Relaxed structures from a DFT study of AsH3 adsorbed on α-quartz SiO2(0001) with 9.7 geminal silanols per nm²

They can include metastable forms and reference structures, such as a clean host or a free molecule. Learned potentials proposed many of the starting structures, and made any amorphous part.

A slab (AsH31O84Si35), relaxed in r2SCAN+rVV10 with the first 56 atoms held:
151
Lattice="12.8783 0 0 -6.4392 11.153 0 0 0 26" pbc="T T F"
O 4.898 0.035 5
H 0.004 0.703 5.009
O 0.299 1.628 5
H 8.283 2.296 5.009
O 8.578 3.221 5
H 3.683 3.89 5.009
O 3.978 4.815 5
H -0.916 5.483 5.009
O -0.621 6.408 5
H 7.363 7.076 5.009
O 7.658 8.001 5
H 2.764 8.669 5.009
O 3.058 9.595 5
H -1.836 10.263 5.009
H 6.634 0.006 5.192
H 2.035 1.599 5.192
H 10.314 3.192 5.192
H 5.714 4.786 5.192
H 1.115 6.379 5.192
H -3.485 7.972 5.192
H 4.794 9.565 5.192
O 7.541 0.274 5.441
O 2.942 1.867 5.441
O -1.658 3.46 5.441
O 6.621 5.053 5.441
O 2.022 6.647 5.441
O -2.578 8.24 5.441
O 5.701 9.833 5.441
Si 4.106 0.968 6.098
Si -0.493 2.562 6.098
Si 7.786 4.155 6.098
Si 3.187 5.748 6.098
Si -1.413 7.341 6.098
Si 6.866 8.935 6.098
Si 2.267 10.528 6.098
O 9.677 0.513 6.697
O 5.077 2.107 6.697
O 0.478 3.7 6.697
O 8.757 5.293 6.697
O 4.157 6.887 6.697
O -0.442 8.48 6.697
O -5.042 10.073 6.697
O -0.869 1.538 7.291
O 7.41 3.131 7.291
O 2.81 4.724 7.291
O -1.789 6.317 7.291
O 6.49 7.911 7.291
O 1.891 9.504 7.291
O -2.709 11.097 7.291
Si 10.744 0.739 7.89
Si 6.144 2.333 7.89
Si 1.545 3.926 7.89
Si -3.054 5.519 7.89
Si 5.224 7.113 7.89
Si 0.625 8.706 7.89
Si -3.974 10.299 7.89
O 6.615 0.913 8.485
O 2.017 2.506 8.485
O 10.298 4.099 8.485
O 5.701 5.693 8.482
O 1.097 7.286 8.485
O -3.503 8.879 8.486
O 4.777 10.472 8.484
O 10.065 1.573 9.095
O 5.467 3.168 9.096
O 0.868 4.761 9.096
O 9.145 6.353 9.095
O 4.546 7.946 9.097
O -0.054 9.541 9.095
O -4.652 11.134 9.096
Si 1.748 1.476 9.7
Si 10.026 3.068 9.698
Si 5.43 4.664 9.697
Si 0.829 6.256 9.7
Si -3.773 7.847 9.699
Si 4.507 9.441 9.699
Si -0.093 11.036 9.7
O 4.897 0.093 10.38
O 0.296 1.684 10.377
O 8.573 3.277 10.371
O 3.977 4.877 10.368
O -0.624 6.463 10.376
O 7.653 8.054 10.376
O 3.055 9.649 10.375
O 7.491 0.12 10.817
O 2.891 1.714 10.819
O -1.712 3.303 10.819
O 6.571 4.9 10.818
O 1.972 6.496 10.818
O -2.63 8.084 10.818
O 5.65 9.68 10.817
Si 4.188 1.034 11.489
Si -0.413 2.624 11.487
Si 7.869 4.218 11.483
Si 3.269 5.81 11.482
Si -1.331 7.405 11.484
Si 6.947 8.998 11.484
Si 2.349 10.591 11.484
O 9.858 0.533 11.988
O 5.254 2.131 11.996
O 0.65 3.723 11.994
O 8.94 5.313 11.986
O 4.336 6.903 11.997
O -0.263 8.502 11.986
O -4.86 10.091 11.986
O 3.737 0.203 12.8
O -0.861 1.794 12.799
O 7.423 3.388 12.795
O 2.818 4.969 12.784
O -1.779 6.577 12.799
O 6.495 8.174 12.799
O 1.899 9.763 12.797
Si 10.766 0.89 13.284
Si 6.173 2.485 13.286
Si 1.571 4.072 13.284
Si -3.029 5.67 13.281
Si 5.25 7.262 13.288
Si 0.648 8.858 13.28
Si -3.951 10.448 13.282
O 6.918 1.231 13.988
O 2.301 2.817 13.994
O -2.289 4.421 13.994
O 6.007 6.018 13.993
O 1.388 7.607 13.991
O -3.209 9.198 13.993
O 5.066 10.792 13.997
H 6.506 0.365 14.182
H 1.89 1.949 14.178
H 10.18 3.553 14.181
H 5.584 5.165 14.216
H 0.982 6.736 14.174
H -3.618 8.329 14.181
H 4.656 9.924 14.185
O 1.56 0.187 14.291
H 8.887 1.593 14.28
O 9.842 1.788 14.29
H 4.306 3.21 14.302
O 5.264 3.379 14.308
H -0.308 4.78 14.279
O 0.647 4.973 14.295
H 7.968 6.372 14.277
O 8.923 6.567 14.288
H 3.371 7.957 14.283
O 4.324 8.157 14.299
H -1.229 9.56 14.282
O -0.275 9.754 14.291
H -5.833 11.144 14.281
As 3.233 5.526 16.477
H 2.318 6.672 16.856
H 2.485 4.554 17.366
H 4.221 5.871 17.573

A slab (AsH31O84Si35), relaxed in r2SCAN+rVV10 with the first 56 atoms held:
151
Lattice="12.8783 0 0 -6.4392 11.153 0 0 0 26" pbc="T T F"
O 4.898 0.035 5
H 0.004 0.703 5.009
O 0.299 1.628 5
H 8.283 2.296 5.009
O 8.578 3.221 5
H 3.683 3.89 5.009
O 3.978 4.815 5
H -0.916 5.483 5.009
O -0.621 6.408 5
H 7.363 7.076 5.009
O 7.658 8.001 5
H 2.764 8.669 5.009
O 3.058 9.595 5
H -1.836 10.263 5.009
H 6.634 0.006 5.192
H 2.035 1.599 5.192
H 10.314 3.192 5.192
H 5.714 4.786 5.192
H 1.115 6.379 5.192
H -3.485 7.972 5.192
H 4.794 9.565 5.192
O 7.541 0.274 5.441
O 2.942 1.867 5.441
O -1.658 3.46 5.441
O 6.621 5.053 5.441
O 2.022 6.647 5.441
O -2.578 8.24 5.441
O 5.701 9.833 5.441
Si 4.106 0.968 6.098
Si -0.493 2.562 6.098
Si 7.786 4.155 6.098
Si 3.187 5.748 6.098
Si -1.413 7.341 6.098
Si 6.866 8.935 6.098
Si 2.267 10.528 6.098
O 9.677 0.513 6.697
O 5.077 2.107 6.697
O 0.478 3.7 6.697
O 8.757 5.293 6.697
O 4.157 6.887 6.697
O -0.442 8.48 6.697
O -5.042 10.073 6.697
O -0.869 1.538 7.291
O 7.41 3.131 7.291
O 2.81 4.724 7.291
O -1.789 6.317 7.291
O 6.49 7.911 7.291
O 1.891 9.504 7.291
O -2.709 11.097 7.291
Si 10.744 0.739 7.89
Si 6.144 2.333 7.89
Si 1.545 3.926 7.89
Si -3.054 5.519 7.89
Si 5.224 7.113 7.89
Si 0.625 8.706 7.89
Si -3.974 10.299 7.89
O 6.621 0.913 8.482
O 2.017 2.506 8.485
O 10.295 4.099 8.486
O 5.696 5.692 8.484
O 1.096 7.286 8.485
O -3.502 8.879 8.485
O 4.779 10.473 8.485
O 10.064 1.573 9.095
O 5.466 3.167 9.096
O 0.865 4.761 9.095
O 9.146 6.354 9.095
O 4.545 7.947 9.095
O -0.052 9.541 9.095
O -4.652 11.134 9.096
Si 1.748 1.475 9.699
Si 10.024 3.067 9.699
Si 5.426 4.661 9.698
Si 0.827 6.255 9.7
Si -3.772 7.848 9.7
Si 4.506 9.441 9.699
Si -0.09 11.037 9.697
O 4.895 0.096 10.366
O 0.295 1.683 10.375
O 8.572 3.274 10.375
O 3.974 4.868 10.374
O -0.623 6.466 10.379
O 7.654 8.057 10.376
O 3.052 9.65 10.372
O 7.489 0.119 10.819
O 2.89 1.715 10.818
O -1.712 3.304 10.819
O 6.569 4.899 10.817
O 1.971 6.492 10.817
O -2.63 8.086 10.819
O 5.646 9.675 10.82
Si 4.188 1.029 11.482
Si -0.412 2.624 11.483
Si 7.866 4.217 11.483
Si 3.268 5.81 11.483
Si -1.332 7.407 11.488
Si 6.945 8.996 11.486
Si 2.348 10.591 11.483
O 9.859 0.532 11.986
O 5.255 2.122 11.996
O 0.656 3.721 11.986
O 8.938 5.311 11.986
O 4.338 6.904 11.988
O -0.266 8.504 11.997
O -4.87 10.094 11.994
O 3.738 0.187 12.783
O -0.86 1.796 12.798
O 7.414 3.392 12.798
O 2.818 4.982 12.797
O -1.783 6.575 12.8
O 6.498 8.165 12.799
O 1.902 9.76 12.796
Si 10.769 0.889 13.281
Si 6.17 2.48 13.287
Si 1.568 4.076 13.279
Si -3.031 5.666 13.282
Si 5.247 7.261 13.283
Si 0.654 8.855 13.286
Si -3.948 10.444 13.283
O 6.926 1.235 13.991
O 2.309 2.824 13.988
O -2.289 4.416 13.991
O 5.986 6.01 13.995
O 1.399 7.6 13.986
O -3.219 9.188 13.994
O 5.071 10.792 13.992
H 6.501 0.383 14.215
H 1.903 1.954 14.172
H 10.18 3.548 14.18
H 5.576 5.142 14.184
H 0.987 6.735 14.18
H -3.631 8.321 14.178
H 4.662 9.924 14.18
H 0.612 0 14.278
O 1.567 0.192 14.294
H 8.889 1.589 14.279
O 9.843 1.784 14.289
H 4.29 3.177 14.28
O 5.244 3.376 14.298
H -0.309 4.776 14.282
O 0.645 4.97 14.291
H 7.965 6.362 14.281
O 8.919 6.558 14.292
H 3.369 7.964 14.28
O 4.323 8.159 14.29
H -1.213 9.576 14.306
O -0.255 9.746 14.311
As 4.165 0.749 16.471
H 3.256 1.903 16.842
H -3.014 10.946 17.383
H 5.166 1.11 17.55

A slab (AsH31O84Si35), relaxed in r2SCAN+rVV10 with the first 56 atoms held:
151
Lattice="12.8783 0 0 -6.4392 11.153 0 0 0 26" pbc="T T F"
O 4.898 0.035 5
H 0.004 0.703 5.009
O 0.299 1.628 5
H 8.283 2.296 5.009
O 8.578 3.221 5
H 3.683 3.89 5.009
O 3.978 4.815 5
H -0.916 5.483 5.009
O -0.621 6.408 5
H 7.363 7.076 5.009
O 7.658 8.001 5
H 2.764 8.669 5.009
O 3.058 9.595 5
H -1.836 10.263 5.009
H 6.634 0.006 5.192
H 2.035 1.599 5.192
H 10.314 3.192 5.192
H 5.714 4.786 5.192
H 1.115 6.379 5.192
H -3.485 7.972 5.192
H 4.794 9.565 5.192
O 7.541 0.274 5.441
O 2.942 1.867 5.441
O -1.658 3.46 5.441
O 6.621 5.053 5.441
O 2.022 6.647 5.441
O -2.578 8.24 5.441
O 5.701 9.833 5.441
Si 4.106 0.968 6.098
Si -0.493 2.562 6.098
Si 7.786 4.155 6.098
Si 3.187 5.748 6.098
Si -1.413 7.341 6.098
Si 6.866 8.935 6.098
Si 2.267 10.528 6.098
O 9.677 0.513 6.697
O 5.077 2.107 6.697
O 0.478 3.7 6.697
O 8.757 5.293 6.697
O 4.157 6.887 6.697
O -0.442 8.48 6.697
O -5.042 10.073 6.697
O -0.869 1.538 7.291
O 7.41 3.131 7.291
O 2.81 4.724 7.291
O -1.789 6.317 7.291
O 6.49 7.911 7.291
O 1.891 9.504 7.291
O -2.709 11.097 7.291
Si 10.744 0.739 7.89
Si 6.144 2.333 7.89
Si 1.545 3.926 7.89
Si -3.054 5.519 7.89
Si 5.224 7.113 7.89
Si 0.625 8.706 7.89
Si -3.974 10.299 7.89
O 6.616 0.913 8.485
O 2.016 2.506 8.486
O 10.296 4.098 8.484
O 5.696 5.693 8.485
O 1.097 7.286 8.486
O -3.501 8.879 8.485
O 4.782 10.473 8.482
O 10.066 1.573 9.096
O 5.465 3.168 9.095
O 0.867 4.761 9.096
O 9.145 6.353 9.095
O 4.547 7.948 9.096
O -0.052 9.541 9.096
O -4.653 11.133 9.095
Si 1.746 1.474 9.7
Si 10.027 3.068 9.699
Si 5.427 4.662 9.7
Si 0.828 6.255 9.7
Si -3.773 7.848 9.698
Si 4.51 9.443 9.697
Si -0.091 11.036 9.7
O 4.896 0.09 10.376
O 0.294 1.68 10.377
O 8.575 3.275 10.376
O 3.977 4.873 10.381
O -0.623 6.464 10.378
O 7.653 8.056 10.372
O 3.057 9.656 10.367
O 7.491 0.123 10.818
O 2.889 1.711 10.818
O -1.708 3.306 10.817
O 6.572 4.899 10.817
O 1.971 6.493 10.819
O -2.632 8.082 10.82
O 5.65 9.679 10.819
Si 4.188 1.032 11.484
Si -0.412 2.624 11.484
Si 7.868 4.218 11.484
Si 3.268 5.814 11.489
Si -1.333 7.404 11.487
Si 6.949 8.997 11.484
Si 2.349 10.59 11.482
O 9.855 0.53 11.997
O 5.256 2.129 11.987
O 0.66 3.718 11.987
O 8.938 5.312 11.988
O 4.334 6.911 11.997
O -0.27 8.502 11.994
O -4.858 10.091 11.986
O 3.74 0.204 12.799
O -0.864 1.8 12.799
O 7.418 3.39 12.798
O 2.817 4.984 12.801
O -1.781 6.573 12.8
O 6.503 8.167 12.797
O 1.899 9.748 12.784
Si 10.77 0.888 13.288
Si 6.168 2.484 13.28
Si 1.569 4.074 13.283
Si -3.031 5.669 13.284
Si 5.254 7.263 13.287
Si 0.651 8.853 13.284
Si -3.949 10.45 13.281
O 6.909 1.233 13.989
O 2.311 2.825 13.993
O -2.292 4.418 13.997
O 5.999 6.008 13.988
O 1.38 7.597 13.995
O -3.209 9.2 13.995
O 5.087 10.796 13.992
H 6.503 0.362 14.174
H 1.902 1.956 14.181
H 10.176 3.55 14.185
H 5.587 5.143 14.182
H 0.969 6.729 14.178
H -3.618 8.332 14.182
H 4.663 9.944 14.216
O 1.564 0.194 14.288
H 8.891 1.584 14.283
O 9.844 1.784 14.3
H 4.291 3.185 14.283
O 5.245 3.379 14.292
H -0.313 4.77 14.282
O 0.64 4.967 14.292
H 7.968 6.372 14.281
O 8.922 6.567 14.291
H 3.386 7.985 14.305
O 4.344 8.155 14.31
H -1.228 9.561 14.279
O -0.273 9.754 14.295
H -5.83 11.151 14.277
As 2.321 10.303 16.473
H 7.845 0.291 16.864
H 1.589 9.327 17.371
H 3.321 10.651 17.557

A slab (AsH31O84Si35), relaxed in r2SCAN+rVV10 with the first 56 atoms held:
151
Lattice="12.8783 0 0 -6.4392 11.153 0 0 0 26" pbc="T T F"
O 4.898 0.035 5
H 0.004 0.703 5.009
O 0.299 1.628 5
H 8.283 2.296 5.009
O 8.578 3.221 5
H 3.683 3.89 5.009
O 3.978 4.815 5
H -0.916 5.483 5.009
O -0.621 6.408 5
H 7.363 7.076 5.009
O 7.658 8.001 5
H 2.764 8.669 5.009
O 3.058 9.595 5
H -1.836 10.263 5.009
H 6.634 0.006 5.192
H 2.035 1.599 5.192
H 10.314 3.192 5.192
H 5.714 4.786 5.192
H 1.115 6.379 5.192
H -3.485 7.972 5.192
H 4.794 9.565 5.192
O 7.541 0.274 5.441
O 2.942 1.867 5.441
O -1.658 3.46 5.441
O 6.621 5.053 5.441
O 2.022 6.647 5.441
O -2.578 8.24 5.441
O 5.701 9.833 5.441
Si 4.106 0.968 6.098
Si -0.493 2.562 6.098
Si 7.786 4.155 6.098
Si 3.187 5.748 6.098
Si -1.413 7.341 6.098
Si 6.866 8.935 6.098
Si 2.267 10.528 6.098
O 9.677 0.513 6.697
O 5.077 2.107 6.697
O 0.478 3.7 6.697
O 8.757 5.293 6.697
O 4.157 6.887 6.697
O -0.442 8.48 6.697
O -5.042 10.073 6.697
O -0.869 1.538 7.291
O 7.41 3.131 7.291
O 2.81 4.724 7.291
O -1.789 6.317 7.291
O 6.49 7.911 7.291
O 1.891 9.504 7.291
O -2.709 11.097 7.291
Si 10.744 0.739 7.89
Si 6.144 2.333 7.89
Si 1.545 3.926 7.89
Si -3.054 5.519 7.89
Si 5.224 7.113 7.89
Si 0.625 8.706 7.89
Si -3.974 10.299 7.89
O 6.615 0.913 8.486
O 2.017 2.506 8.484
O 10.296 4.099 8.485
O 5.696 5.693 8.485
O 1.098 7.286 8.486
O -3.497 8.879 8.482
O 4.777 10.473 8.485
O 10.064 1.574 9.095
O 5.466 3.168 9.095
O 0.866 4.76 9.095
O 9.147 6.354 9.095
O 4.546 7.948 9.096
O -0.054 9.54 9.095
O -4.652 11.133 9.096
Si 1.747 1.474 9.699
Si 10.026 3.068 9.7
Si 5.427 4.662 9.7
Si 0.826 6.254 9.699
Si -3.769 7.849 9.697
Si 4.508 9.442 9.7
Si -0.094 11.034 9.7
O 4.893 0.087 10.376
O 0.295 1.681 10.375
O 8.576 3.28 10.379
O 3.975 4.871 10.377
O -0.627 6.463 10.372
O 7.656 8.062 10.367
O 3.055 9.65 10.375
O 7.488 0.118 10.819
O 2.89 1.713 10.817
O -1.708 3.305 10.817
O 6.57 4.9 10.819
O 1.967 6.489 10.82
O -2.629 8.086 10.819
O 5.651 9.681 10.818
Si 4.187 1.031 11.484
Si -0.411 2.624 11.484
Si 7.867 4.221 11.488
Si 3.266 5.81 11.487
Si -1.331 7.404 11.484
Si 6.948 8.995 11.482
Si 2.348 10.591 11.484
O 9.855 0.535 11.987
O 5.258 2.124 11.987
O 0.659 3.718 11.988
O 8.933 5.317 11.997
O 4.329 6.908 11.994
O -0.259 8.498 11.986
O -4.863 10.088 11.997
O 3.735 0.206 12.799
O -0.861 1.796 12.798
O 7.416 3.39 12.8
O 2.819 4.979 12.799
O -1.777 6.574 12.797
O 6.498 8.154 12.784
O 1.9 9.763 12.798
Si 10.767 0.89 13.28
Si 6.168 2.48 13.282
Si 1.568 4.075 13.283
Si -3.026 5.669 13.287
Si 5.25 7.258 13.284
Si 0.65 8.855 13.281
Si -3.949 10.447 13.287
O 6.91 1.23 13.992
O 2.306 2.824 13.996
O -2.28 4.414 13.986
O 5.979 6.002 13.995
O 1.391 7.606 13.993
O -3.193 9.202 13.992
O 5.069 10.791 13.989
H 6.501 0.362 14.18
H 1.897 1.956 14.184
H 10.186 3.549 14.182
H 5.568 5.134 14.178
H 0.982 6.738 14.181
H -3.617 8.35 14.216
H 4.663 9.921 14.173
O 1.565 0.19 14.299
H 8.89 1.59 14.283
O 9.844 1.784 14.292
H 4.286 3.176 14.281
O 5.24 3.372 14.292
H -0.311 4.778 14.28
O 0.643 4.973 14.29
H 7.984 6.389 14.304
O 8.942 6.56 14.311
H 3.372 7.966 14.278
O 4.327 8.159 14.295
H -1.23 9.556 14.279
O -0.276 9.752 14.289
H -5.827 11.143 14.284
As 6.91 8.699 16.475
H 5.99 9.834 16.874
H 6.168 7.709 17.348
H -4.981 9.031 17.576
